Relaxed structures from a DFT study of a Ge dangling bond (backed by two Si and one Ge) near the interface of SiO2 on relaxed Si0.75Ge0.25(001)

They can include metastable forms and reference structures, such as a clean host or a free molecule. Learned potentials proposed many of the starting structures, and made any amorphous part.

A periodic cell (Ge24H3O72Si112, net moment 1 μB), relaxed in HSE06:
211
Lattice="10.9898 0 0 0 10.9898 0 0.0872 0.6446 30.3031" pbc="T T T"
H 2.722 8.341 0.052
O 10.613 5.27 0.157
O 10.91 0.349 0.34
O 5.293 9.116 0.439
O 3.518 10.94 0.409
Ge 6.606 1.2 0.55
Ge 1.716 7.315 0.561
Si 4.688 4.714 0.727
Si 0.953 1.522 0.821
Si 6.567 6.263 0.755
Si 9.861 10.179 0.823
Si 9.496 4.37 0.912
Si 5.768 8.233 1.741
Si 2.735 0.403 1.809
Si 5.592 2.904 1.943
Si 2.871 5.702 1.907
Si 0.11 8.49 1.952
Si 8.2 0.208 2.069
Si 10.834 2.967 2.183
Si 8.204 5.66 2.286
Si 4.207 7.109 3.245
Si 1.541 9.828 3.248
Si 4.145 1.613 3.274
Si 1.447 4.331 3.276
Si 9.686 7.147 3.342
Si 6.941 9.666 3.288
Si 9.531 1.557 3.486
Si 6.923 4.15 3.479
Ge 5.502 0.117 4.609
Ge 0.067 0.143 4.673
Si 2.803 2.97 4.668
Ge 5.502 5.649 4.686
Ge 0.055 5.692 4.68
Si 2.863 8.463 4.652
Si 8.338 8.454 4.737
Si 8.28 2.908 4.891
Ge 6.874 1.485 6.138
Ge 1.442 1.582 6.077
Si 4.131 4.297 6.106
Si 9.685 4.316 6.133
Ge 6.948 7.041 6.085
Ge 1.464 7.096 6.07
Si 4.165 9.788 6.087
Si 9.685 9.79 6.121
Si 5.545 8.439 7.444
Si 2.818 0.172 7.455
Si 0.058 2.945 7.473
Si 5.505 2.926 7.47
Si 2.799 5.678 7.467
Si 8.315 5.667 7.486
Si 0.057 8.435 7.481
Si 8.319 11.14 7.489
Si 4.149 1.564 8.827
Si 9.671 1.568 8.813
Si 1.442 4.293 8.816
Si 6.937 4.269 8.806
Si 4.168 7.071 8.794
Si 9.658 7.066 8.826
Si 1.458 9.788 8.82
Si 6.937 9.773 8.811
Si 8.324 2.932 10.177
Si 2.815 2.95 10.182
Ge 11.017 5.643 10.187
Ge 5.53 5.66 10.162
Si 2.83 8.429 10.186
Si 8.294 8.437 10.178
Ge 0.063 11.167 10.197
Ge 5.551 11.163 10.189
Ge 1.469 1.597 11.619
Ge 6.963 1.584 11.608
Si 4.16 4.293 11.572
Si 9.653 4.264 11.596
Ge 1.451 7.028 11.581
Ge 6.922 7.063 11.583
Si 4.181 9.78 11.579
Si 9.65 9.777 11.551
Si 5.56 3.003 12.947
Si 8.294 5.648 12.929
Si 10.994 8.397 12.891
Si 0.057 2.967 13.001
Si 2.798 5.606 12.978
Si 5.512 8.42 12.974
Si 2.874 11.169 12.951
Si 8.353 11.152 12.956
Si 1.405 9.778 14.156
Si 4.261 1.592 14.292
Si 9.675 1.589 14.32
Si 6.891 4.394 14.339
Si 4.093 7.042 14.305
Si 9.672 6.979 14.267
Si 6.997 9.734 14.264
Si 1.453 4.27 14.422
Si 8.307 3.018 15.612
Si 2.665 8.404 15.582
Si 8.357 8.369 15.624
Ge 0.093 11.14 15.63
Ge 5.727 11.186 15.625
Si 2.832 2.82 15.733
Ge 0.073 5.727 15.796
Ge 5.483 5.794 15.767
Ge 3.794 10.159 16.669
Si 2.039 0.81 16.829
Si 10.124 9.342 16.837
Si 7.131 1.593 16.995
Si 0.88 7.7 16.97
Si 4.203 4.23 17.058
Si 6.9 7.241 17.101
Ge 9.761 4.138 17.162
H 10.764 3.071 17.619
O 8.354 0.978 17.925
O 7.55 6.133 18.089
O 6.293 8.388 18.118
Si 5.468 2.626 18.244
O 3.28 5.066 18.172
O 9.713 9.767 18.382
O 1.869 0.662 18.493
O 1.096 7.586 18.618
O 4.355 1.488 18.651
Si 8.729 5.41 18.914
Si 8.817 10.925 19.065
O 0.873 5.1 19.3
Si 2.92 1.504 19.394
O 2.252 2.952 19.355
Si 2.367 4.527 19.398
O 9.754 6.559 19.446
Si 6.417 9.05 19.59
O 7.446 10.288 19.641
O 6.061 3.151 19.655
Si 0.363 6.591 19.662
O 4.948 9.561 20.076
O 9.686 0.68 20.224
O 8.053 4.726 20.223
Si 6.606 4.204 20.727
O 6.937 7.975 20.7
O 2.967 4.907 20.837
O 3.176 1.083 20.92
O 5.524 5.394 20.858
O 3.771 7.374 20.871
O 0.744 6.904 21.193
Si 4.169 8.868 21.327
Si 4.095 5.887 21.406
Si 10.287 11.329 21.693
O 2.861 9.676 21.798
O 0.884 0.547 21.909
O 10.028 9.759 21.916
O 6.773 3.43 22.122
Si 2.458 11.225 22.085
Si 6.716 8.047 22.307
O 5.255 8.726 22.544
O 9.496 1.178 22.817
Si 0.421 6.653 22.75
O 6.835 6.573 22.93
O 4.013 5.855 23.012
O 7.825 8.95 23.026
O 10.913 5.165 23.141
O 10.11 7.508 23.124
Si 9.425 8.942 23.155
O 3.003 0.608 23.558
Si 6.367 3.087 23.641
O 1.733 7 23.638
O 5.029 2.209 23.734
Si 9.089 1.857 24.223
Si 3.081 6.335 24.246
O 7.522 2.173 24.267
O 9.921 3.203 24.403
O 6.203 4.49 24.439
Si 10.023 4.793 24.446
Si 7.024 5.887 24.382
O 8.579 5.51 24.528
Si 3.95 1.393 24.61
O 9.765 9.532 24.582
O 2.766 5.048 25.149
O 3.88 7.407 25.15
O 3.048 2.467 25.399
O 9.391 0.928 25.498
O 6.47 6.942 25.488
O 4.645 11.431 25.733
O 10.799 5.219 25.79
Si 10.024 10.483 25.816
O 0.636 10.593 25.999
Si 3.15 3.871 26.17
Si 5.115 7.524 26.196
O 5.21 9.065 26.681
O 4.588 4.08 26.874
Si 4.477 10.469 27.04
O 9.366 9.852 27.152
O 2.893 10.261 27.284
O 2.139 3.861 27.4
Si 10.554 5.131 27.373
Si 1.406 10.836 27.398
O 4.865 6.611 27.506
O 1.306 1.41 27.723
O 9.063 5.649 27.738
O 10.693 3.603 27.937
Si 5.128 5.092 28.009
O 6.691 4.715 28.146
O 0.655 6.128 28.053
Si 1.15 2.92 28.228
O 5.045 11.079 28.448
O 0.609 10.01 28.536
Si 10.042 9.532 28.581
Si 7.936 5.433 28.868
O 10.086 7.98 28.966
Si 0.3 6.97 29.393
O 4.427 4.947 29.461
O 7.371 6.81 29.546
H 7.413 2.381 29.625
O 9.235 10.306 29.74
O 1.53 2.969 29.788
O 8.554 4.482 30.042
Si 5.067 11.211 30.089

A periodic cell (Ge24H3O72Si112, charge -1), relaxed in HSE06:
211
Lattice="10.9898 0 0 0 10.9898 0 0.0872 0.6446 30.3031" pbc="T T T"
H 2.719 8.339 0.035
O 10.596 5.286 0.139
O 10.915 0.366 0.322
O 5.293 9.12 0.43
O 3.516 10.945 0.394
Ge 6.604 1.207 0.545
Ge 1.713 7.317 0.55
Si 4.689 4.72 0.721
Si 6.571 6.268 0.747
Si 0.957 1.535 0.821
Si 9.866 10.191 0.802
Si 9.495 4.376 0.907
Si 5.768 8.237 1.734
Si 2.736 0.405 1.8
Si 5.589 2.91 1.939
Si 2.87 5.707 1.9
Si 0.108 8.498 1.938
Si 8.203 0.212 2.055
Si 10.832 2.975 2.18
Si 8.202 5.664 2.28
Si 4.206 7.115 3.237
Si 1.538 9.834 3.238
Si 4.143 1.616 3.267
Si 1.446 4.339 3.273
Si 9.684 7.155 3.333
Si 6.942 9.672 3.278
Si 9.528 1.563 3.479
Si 6.92 4.156 3.475
Ge 5.502 0.122 4.604
Si 2.859 8.469 4.644
Ge 0.065 0.149 4.666
Si 2.801 2.975 4.662
Ge 0.052 5.701 4.675
Ge 5.499 5.655 4.682
Si 8.335 8.459 4.73
Si 8.276 2.912 4.886
Ge 6.87 1.492 6.136
Ge 1.439 1.588 6.073
Si 4.127 4.303 6.102
Si 9.681 4.323 6.127
Ge 6.944 7.049 6.081
Ge 1.461 7.104 6.066
Si 4.16 9.795 6.08
Si 9.681 9.796 6.116
Si 5.537 8.446 7.439
Si 2.814 0.178 7.453
Si 5.499 2.932 7.468
Si 0.053 2.952 7.468
Si 2.794 5.684 7.462
Si 8.311 5.672 7.483
Si 0.053 8.442 7.477
Si 8.315 11.146 7.485
Si 4.143 1.572 8.826
Si 9.666 1.573 8.811
Si 1.435 4.301 8.813
Si 6.932 4.274 8.804
Si 4.162 7.077 8.791
Si 9.652 7.073 8.823
Si 1.452 9.793 8.819
Si 6.928 9.78 8.806
Si 8.318 2.936 10.177
Si 2.808 2.96 10.18
Ge 5.523 5.665 10.162
Ge 11.012 5.65 10.187
Si 2.824 8.433 10.185
Si 8.283 8.444 10.171
Ge 0.056 11.172 10.199
Ge 5.546 11.171 10.189
Si 9.632 9.783 11.548
Ge 1.465 1.604 11.617
Ge 6.957 1.592 11.614
Si 4.153 4.3 11.575
Si 9.646 4.27 11.595
Ge 1.445 7.033 11.584
Ge 6.915 7.069 11.581
Si 4.176 9.785 11.577
Si 8.286 5.653 12.931
Si 10.984 8.41 12.882
Si 2.869 11.178 12.947
Si 0.05 2.974 13.001
Si 5.544 3.003 12.953
Si 2.797 5.615 12.985
Si 5.509 8.425 12.972
Si 8.34 11.154 12.964
Si 1.397 9.784 14.137
Si 4.27 1.574 14.299
Si 9.669 1.594 14.321
Si 6.877 4.403 14.343
Si 9.669 6.984 14.264
Si 4.062 7.082 14.309
Si 6.968 9.756 14.276
Si 1.459 4.261 14.424
Si 8.281 3.007 15.616
Si 8.349 8.38 15.614
Si 2.708 8.519 15.581
Ge 0.121 11.164 15.62
Si 2.823 2.779 15.731
Ge 5.603 11.094 15.667
Ge 0.081 5.733 15.792
Ge 5.459 5.822 15.761
Si 2.118 0.706 16.836
Si 10.137 9.353 16.797
Si 7.081 1.54 16.947
Si 0.912 7.728 16.92
Si 4.193 4.223 17.029
Ge 9.761 4.13 17.146
Si 6.908 7.24 17.108
Ge 3.869 9.997 17.067
H 10.768 3.067 17.605
O 8.322 0.965 17.901
O 7.548 6.094 18.065
Si 5.474 2.64 18.215
O 3.267 5.027 18.169
O 6.361 8.369 18.179
O 9.733 9.778 18.35
O 1.824 0.715 18.5
O 1.102 7.616 18.584
O 4.324 1.579 18.702
Si 8.746 5.412 18.898
Si 8.839 10.935 19.031
O 0.863 5.134 19.291
Si 2.877 1.535 19.407
O 2.18 2.97 19.45
Si 2.346 4.538 19.402
O 9.75 6.592 19.41
O 6.138 3.176 19.598
Si 0.359 6.632 19.623
Si 6.473 9.057 19.633
O 7.503 10.289 19.679
O 9.723 0.697 20.185
O 8.086 4.762 20.243
O 5.026 9.592 20.158
Si 6.634 4.215 20.698
O 2.958 4.954 20.831
O 5.534 5.39 20.838
O 6.989 7.989 20.757
O 3.147 1.075 20.927
O 3.815 7.394 20.879
O 0.732 6.942 21.165
Si 4.115 5.897 21.391
Si 4.211 8.879 21.362
Si 10.278 11.315 21.658
O 2.892 9.667 21.833
O 0.871 0.482 21.937
O 9.956 9.751 21.869
O 6.767 3.431 22.1
Si 2.455 11.209 22.091
Si 6.734 8.043 22.353
O 5.271 8.71 22.602
Si 0.436 6.667 22.72
O 9.492 1.175 22.783
O 6.842 6.552 22.939
O 4.041 5.848 23.003
O 10.924 5.18 23.124
O 10.136 7.522 23.134
O 7.832 8.922 23.125
Si 9.436 8.948 23.152
O 2.992 0.612 23.567
Si 6.37 3.081 23.616
O 1.755 6.997 23.607
O 5.025 2.213 23.725
Si 9.091 1.859 24.183
O 7.521 2.155 24.236
Si 3.097 6.331 24.223
O 9.914 3.212 24.353
O 6.226 4.471 24.443
Si 10.035 4.799 24.424
Si 7.035 5.873 24.388
O 8.596 5.521 24.539
O 9.856 9.578 24.543
Si 3.951 1.396 24.604
O 2.773 5.047 25.133
O 3.885 7.4 25.146
O 3.057 2.468 25.407
O 9.405 0.952 25.474
O 6.474 6.923 25.498
O 4.653 11.434 25.727
O 10.812 5.195 25.779
Si 10.062 10.519 25.792
O 0.668 10.652 26.001
Si 3.158 3.88 26.161
Si 5.12 7.521 26.191
O 5.223 9.065 26.669
O 4.596 4.093 26.864
Si 4.493 10.469 27.031
O 9.397 9.871 27.119
O 2.911 10.254 27.285
O 2.152 3.879 27.398
Si 10.561 5.122 27.362
Si 1.435 10.854 27.404
O 4.863 6.622 27.511
O 9.069 5.637 27.728
O 1.362 1.422 27.757
O 10.709 3.597 27.934
Si 5.13 5.1 28.005
O 0.656 6.126 28.041
O 6.693 4.722 28.143
Si 1.174 2.936 28.237
O 5.06 11.082 28.439
O 0.625 10.02 28.526
Si 10.056 9.546 28.555
Si 7.942 5.433 28.862
O 10.092 7.992 28.931
Si 0.297 6.977 29.376
O 4.427 4.947 29.454
O 7.382 6.814 29.537
H 7.403 2.385 29.613
O 9.247 10.321 29.712
O 1.541 3.002 29.8
O 8.555 4.481 30.036
Si 5.069 11.216 30.082

A periodic cell (Ge48H7O144Si224, charge +1), relaxed in HSE06:
423
Lattice="10.9898 10.9898 0 -10.9898 10.9898 0 0.0872 0.6446 30.3031" pbc="T T T"
H -8.267 8.341 0.06
H 2.725 8.344 0.061
O -0.372 5.273 0.162
O -0.368 16.254 0.16
O -0.084 0.345 0.341
O -0.083 11.345 0.338
O -5.691 9.111 0.439
O 5.296 9.117 0.44
O -7.471 10.928 0.42
O 3.521 10.939 0.412
Ge -4.387 12.191 0.549
Ge 1.716 7.319 0.563
Ge 6.608 12.193 0.551
Ge 1.715 18.304 0.564
Si 4.683 4.714 0.725
Si 4.685 15.699 0.727
Si 0.955 1.513 0.82
Si -4.422 6.26 0.755
Si -1.132 10.184 0.814
Si 9.856 10.177 0.824
Si 0.951 12.514 0.827
Si -4.423 17.251 0.755
Si -1.49 4.37 0.91
Si -1.49 15.359 0.912
Si -5.222 8.229 1.743
Si 5.767 8.232 1.742
Si -8.258 11.385 1.814
Si 2.732 11.391 1.808
Si 2.866 5.699 1.905
Si 0.103 8.492 1.948
Si -5.404 13.894 1.944
Si 5.589 13.894 1.948
Si 2.867 16.686 1.906
Si 0.105 19.477 1.954
Si -2.793 11.2 2.067
Si 8.198 11.201 2.072
Si -0.154 2.965 2.176
Si -0.16 13.957 2.189
Si -2.783 5.659 2.282
Si -2.783 16.65 2.282
Si -6.791 7.111 3.24
Si 4.198 7.112 3.238
Si -9.451 9.823 3.249
Si 1.537 9.827 3.242
Si 1.442 4.328 3.272
Si -1.311 7.15 3.338
Si -4.045 9.664 3.284
Si 6.944 9.665 3.285
Si -6.853 12.605 3.274
Si 4.136 12.606 3.272
Si 1.442 15.318 3.276
Si -1.311 18.138 3.342
Si -1.462 1.565 3.482
Si -4.065 4.153 3.474
Si -1.467 12.551 3.485
Si -4.067 15.142 3.472
Ge -5.487 11.108 4.605
Ge 5.501 11.11 4.603
Si 2.796 2.972 4.67
Ge -5.488 5.656 4.68
Ge 0.05 5.694 4.673
Ge 5.5 5.656 4.677
Si -8.133 8.46 4.657
Si -2.656 8.453 4.74
Si 2.853 8.463 4.651
Si 8.333 8.453 4.741
Ge -10.924 11.138 4.668
Ge 0.066 11.136 4.666
Si 2.798 13.961 4.671
Ge 0.051 16.683 4.678
Si -2.714 2.912 4.89
Si -2.718 13.9 4.891
Ge 1.437 1.583 6.076
Si -1.308 4.32 6.127
Si 4.13 4.304 6.097
Ge -4.046 7.041 6.086
Ge 1.458 7.097 6.067
Si -6.824 9.789 6.082
Si -1.304 9.793 6.114
Si 4.161 9.791 6.076
Ge -4.122 12.476 6.138
Ge 6.87 12.477 6.134
Ge 1.436 12.572 6.075
Si -1.309 15.307 6.127
Si 4.13 15.293 6.098
Ge -4.048 18.031 6.085
Ge 1.459 18.086 6.071
Si -1.305 20.784 6.114
Si -5.447 8.44 7.448
Si 5.536 8.443 7.44
Si 0.053 2.95 7.471
Si -2.677 5.668 7.487
Si 2.797 5.68 7.463
Si 0.051 8.438 7.479
Si -2.672 11.14 7.485
Si 8.318 11.143 7.485
Si -8.173 11.163 7.452
Si 2.815 11.162 7.452
Si -5.492 13.922 7.466
Si 0.053 13.937 7.471
Si 5.501 13.922 7.466
Si -2.678 16.656 7.484
Si 2.799 16.668 7.466
Si 0.051 19.429 7.479
Si -1.325 1.573 8.809
Si -4.055 4.269 8.803
Si 1.441 4.296 8.812
Si -6.827 7.072 8.795
Si -1.337 7.071 8.825
Si 4.161 7.076 8.79
Si -9.535 9.789 8.815
Si -4.048 9.773 8.812
Si 1.453 9.79 8.817
Si 6.933 9.773 8.802
Si -6.848 12.56 8.821
Si -1.328 12.563 8.809
Si 4.141 12.561 8.819
Si -4.056 15.259 8.801
Si 1.439 15.284 8.81
Si -1.34 18.059 8.82
Si -2.668 2.936 10.179
Ge 0.025 5.647 10.184
Si -8.166 8.431 10.186
Si -2.695 8.437 10.188
Si 2.822 8.431 10.187
Ge -10.928 11.174 10.19
Ge -5.442 11.167 10.18
Ge 0.056 11.169 10.192
Ge 5.55 11.171 10.178
Si -8.181 13.942 10.182
Si -2.674 13.921 10.178
Si 2.81 13.942 10.183
Ge 0.024 16.636 10.178
Ge -5.465 16.655 10.156
Ge 5.53 16.651 10.164
Si -2.707 19.429 10.175
Si -1.344 20.77 11.536
Si -1.337 4.271 11.594
Ge 1.451 7.027 11.581
Ge -4.075 7.066 11.586
Si -6.812 9.785 11.57
Si -1.338 9.785 11.561
Si 4.181 9.787 11.568
Ge -9.529 12.591 11.616
Ge -4.037 12.572 11.603
Ge 1.446 12.601 11.612
Ge 6.962 12.57 11.603
Si -6.83 15.285 11.564
Si -1.345 15.263 11.585
Si 4.154 15.285 11.573
Ge 1.443 18.02 11.572
Ge -4.075 18.052 11.58
Si -2.697 5.654 12.93
Si 0.006 8.39 12.901
Si -8.122 11.172 12.943
Si 2.862 11.18 12.93
Si 8.358 11.156 12.949
Si -5.438 13.993 12.945
Si 5.574 14.003 12.946
Si -2.705 16.638 12.93
Si -0.008 19.389 12.878
Si 0.053 2.973 13.002
Si 2.796 5.603 12.976
Si -5.487 8.425 12.972
Si 5.505 8.429 12.969
Si -2.655 11.149 12.958
Si 0.039 13.968 13.001
Si 2.794 16.604 12.975
Si 1.387 20.767 14.13
Si 1.4 9.803 14.162
Si -1.327 6.984 14.281
Si 4.102 7.036 14.297
Si -4.015 9.738 14.273
Si 7.012 9.722 14.252
Si -6.73 12.584 14.285
Si -1.347 12.595 14.308
Si 4.234 12.605 14.283
Si 9.679 12.576 14.32
Si -4.109 15.382 14.337
Si -1.327 17.973 14.259
Si 4.076 18.047 14.302
Si 1.459 4.268 14.421
Si 1.43 15.286 14.409
Si 6.892 15.398 14.352
Si -2.662 3.037 15.611
Si -2.653 8.371 15.636
Si 2.641 8.355 15.593
Ge -5.305 11.169 15.642
Ge 0.049 11.151 15.619
Ge 5.801 11.235 15.609
Si -2.711 14.003 15.626
Si -2.632 19.356 15.632
Si 2.639 19.411 15.566
Ge 0.094 22.121 15.624
Si -8.149 13.814 15.733
Si 2.83 13.869 15.723
Ge 0.074 5.727 15.796
Ge 5.479 5.792 15.776
Ge 0.047 16.72 15.801
Ge 5.475 16.81 15.773
Ge 3.696 10.316 16.31
Ge -7.233 10.148 16.692
Si -0.893 9.356 16.846
Si -8.963 11.813 16.827
Si 1.953 11.909 16.804
Si -0.867 20.33 16.842
Si 0.834 7.708 16.993
Si -3.886 12.568 17
Si 7.164 12.636 17.028
Si 0.871 18.683 16.968
Si -4.093 7.243 17.13
Si 6.886 7.251 17.098
Si -6.793 15.225 17.071
Si 4.214 15.24 17.07
Ge -1.207 4.14 17.177
Ge -1.254 15.132 17.165
H -0.203 3.069 17.616
H -0.247 14.067 17.622
O -2.655 11.967 17.931
O 8.371 11.983 17.936
O -3.443 6.101 18.079
O 6.253 8.411 18.088
H -7.041 9.749 18.144
O -3.447 17.156 18.104
O 3.265 5.067 18.177
O -4.665 8.379 18.173
O 3.288 16.069 18.179
Si -5.534 13.616 18.251
Si 5.462 13.613 18.259
O -1.278 9.786 18.39
O 1.915 11.609 18.449
O -1.286 20.757 18.384
O -9.149 11.67 18.487
O 1.069 7.598 18.632
O 4.369 12.432 18.606
O -6.662 12.487 18.635
O 1.1 18.555 18.613
Si -2.265 5.394 18.92
Si -2.274 16.408 18.919
Si -2.176 10.941 19.082
Si 8.815 10.923 19.076
O 0.861 5.108 19.295
O 2.282 13.924 19.296
O 0.881 16.068 19.304
O 2.236 2.956 19.373
Si 2.354 4.53 19.408
Si -8.089 12.495 19.396
Si 2.942 12.471 19.371
Si 2.378 15.504 19.397
O -1.253 6.551 19.459
O -1.229 17.536 19.45
Si -4.542 9.041 19.647
Si 6.395 9.055 19.571
O 7.425 10.294 19.618
Si 0.346 6.591 19.679
O -3.529 10.292 19.679
O -4.938 14.126 19.664
O 6.006 14.12 19.692
Si 0.37 17.563 19.664
O 4.921 9.563 20.048
O -2.949 4.683 20.207
O -6.003 9.551 20.15
O -1.294 11.694 20.223
O 9.678 11.661 20.238
O -2.954 15.716 20.219
O 6.917 7.974 20.67
Si -4.396 15.188 20.732
Si 6.595 15.179 20.744
O 2.948 4.916 20.845
O -4.014 7.971 20.751
O 2.985 15.864 20.835
O 3.768 7.373 20.861
O -7.812 12.052 20.91
O 3.168 12.06 20.898
O -5.483 16.374 20.853
O 5.533 16.386 20.865
O 3.769 18.351 20.89
O 0.737 6.901 21.202
O 0.755 17.877 21.191
Si 4.162 8.869 21.317
Si 4.085 5.889 21.41
Si -6.813 8.847 21.374
Si 4.097 16.861 21.417
Si -0.712 11.335 21.699
Si 10.295 11.325 21.704
O -8.121 9.666 21.822
O 2.855 9.675 21.79
O -1 9.766 21.904
O -10.098 11.539 21.902
O 0.879 11.527 21.905
O -0.938 20.742 21.925
Si -8.526 11.218 22.089
Si 2.453 11.223 22.081
O -4.219 14.418 22.125
O 6.775 14.415 22.139
Si 6.714 8.046 22.284
Si -4.263 8.03 22.357
O 5.258 8.737 22.521
O -5.736 8.682 22.592
Si 0.415 6.652 22.764
O -1.495 12.178 22.822
O 9.502 12.16 22.826
Si 0.429 17.634 22.752
O -4.16 17.564 22.912
O 4.007 5.867 23.014
O -4.137 6.548 22.955
O 7.832 8.947 22.986
O 4.012 16.817 23.02
O -0.888 7.511 23.119
O -3.169 8.944 23.088
O -0.073 16.147 23.141
O -0.871 18.492 23.12
O -0.081 5.164 23.151
Si -1.565 8.948 23.164
Si -1.561 19.923 23.152
O 3.005 11.605 23.545
O 1.727 7.005 23.646
O -7.984 11.601 23.558
Si -4.625 14.08 23.647
O 1.742 17.982 23.635
O -5.961 13.2 23.738
O 5.03 13.195 23.741
Si 6.372 14.067 23.66
Si 9.095 12.836 24.234
Si -1.903 12.851 24.232
Si 3.078 6.341 24.254
O 7.527 13.148 24.275
O -3.468 13.171 24.274
Si 3.083 17.312 24.253
O -1.063 3.193 24.41
Si -3.956 5.872 24.413
O -1.068 14.194 24.414
O -4.793 15.489 24.434
Si -0.968 15.784 24.446
Si -3.968 16.883 24.37
Si -0.959 4.782 24.463
O 6.212 15.466 24.464
O -2.413 16.502 24.51
O -2.401 5.499 24.56
O -1.166 9.549 24.57
Si -7.039 12.384 24.615
Si 3.947 12.38 24.613
O -1.257 20.504 24.59
O 2.768 5.051 25.154
O 3.88 7.415 25.151
O 2.76 16.029 25.157
O 3.886 18.385 25.151
O -7.944 13.458 25.397
O 3.043 13.451 25.404
O -4.516 6.933 25.508
O 6.472 6.953 25.471
O -1.606 11.916 25.502
O 9.398 11.906 25.506
O -6.349 11.429 25.736
O 4.638 11.423 25.731
O -0.174 5.205 25.8
Si -0.948 10.492 25.818
O -0.197 16.218 25.788
Si -0.974 21.454 25.821
O 0.649 10.625 26.012
O 0.63 21.552 25.997
Si 3.148 3.87 26.172
Si -5.876 7.518 26.206
Si 5.12 7.527 26.194
Si 3.151 14.854 26.177
O -5.785 9.06 26.685
O 5.216 9.065 26.685
O -6.403 15.066 26.875
O 4.591 15.063 26.874
Si -6.517 10.465 27.042
Si 4.481 10.467 27.044
O -1.61 9.842 27.142
O -1.632 20.83 27.159
O -8.102 10.257 27.285
O 2.898 10.256 27.298
O 2.135 3.854 27.4
Si -0.43 5.127 27.383
Si -9.592 10.825 27.394
Si 1.416 10.843 27.415
O 2.146 14.852 27.412
Si -0.437 16.122 27.373
O 4.875 6.608 27.499
O 4.856 17.596 27.515
O -1.921 5.65 27.738
O -9.7 12.392 27.706
O -1.928 16.638 27.738
O 1.326 12.402 27.758
O -0.293 14.593 27.933
O -0.298 3.601 27.952
Si -5.86 16.079 28.007
Si 5.128 16.076 28.011
O 0.661 6.126 28.059
O -4.298 15.698 28.149
O 6.694 15.707 28.144
O 0.655 17.118 28.053
Si 1.148 2.909 28.226
Si 1.153 13.917 28.241
O 5.052 11.083 28.449
O 0.612 10.007 28.541
O -5.95 11.076 28.451
O 0.603 20.995 28.539
Si -0.945 9.529 28.578
Si -0.953 20.515 28.587
Si -3.052 5.436 28.865
Si -3.054 16.42 28.868
O -0.905 7.979 28.968
O -0.908 18.964 28.976
Si 0.302 6.972 29.395
Si 0.301 17.957 29.394
O -3.621 6.812 29.545
O -6.565 15.941 29.458
O 4.429 15.924 29.463
O -3.623 17.797 29.546
H -3.58 13.376 29.626
H 7.417 13.38 29.63
O -1.754 10.309 29.731
O 9.23 10.301 29.744
O 1.54 2.949 29.785
O 1.522 13.981 29.805
O -2.435 4.486 30.041
O -2.434 15.472 30.044
Si -5.924 11.206 30.09
Si 5.07 11.212 30.089
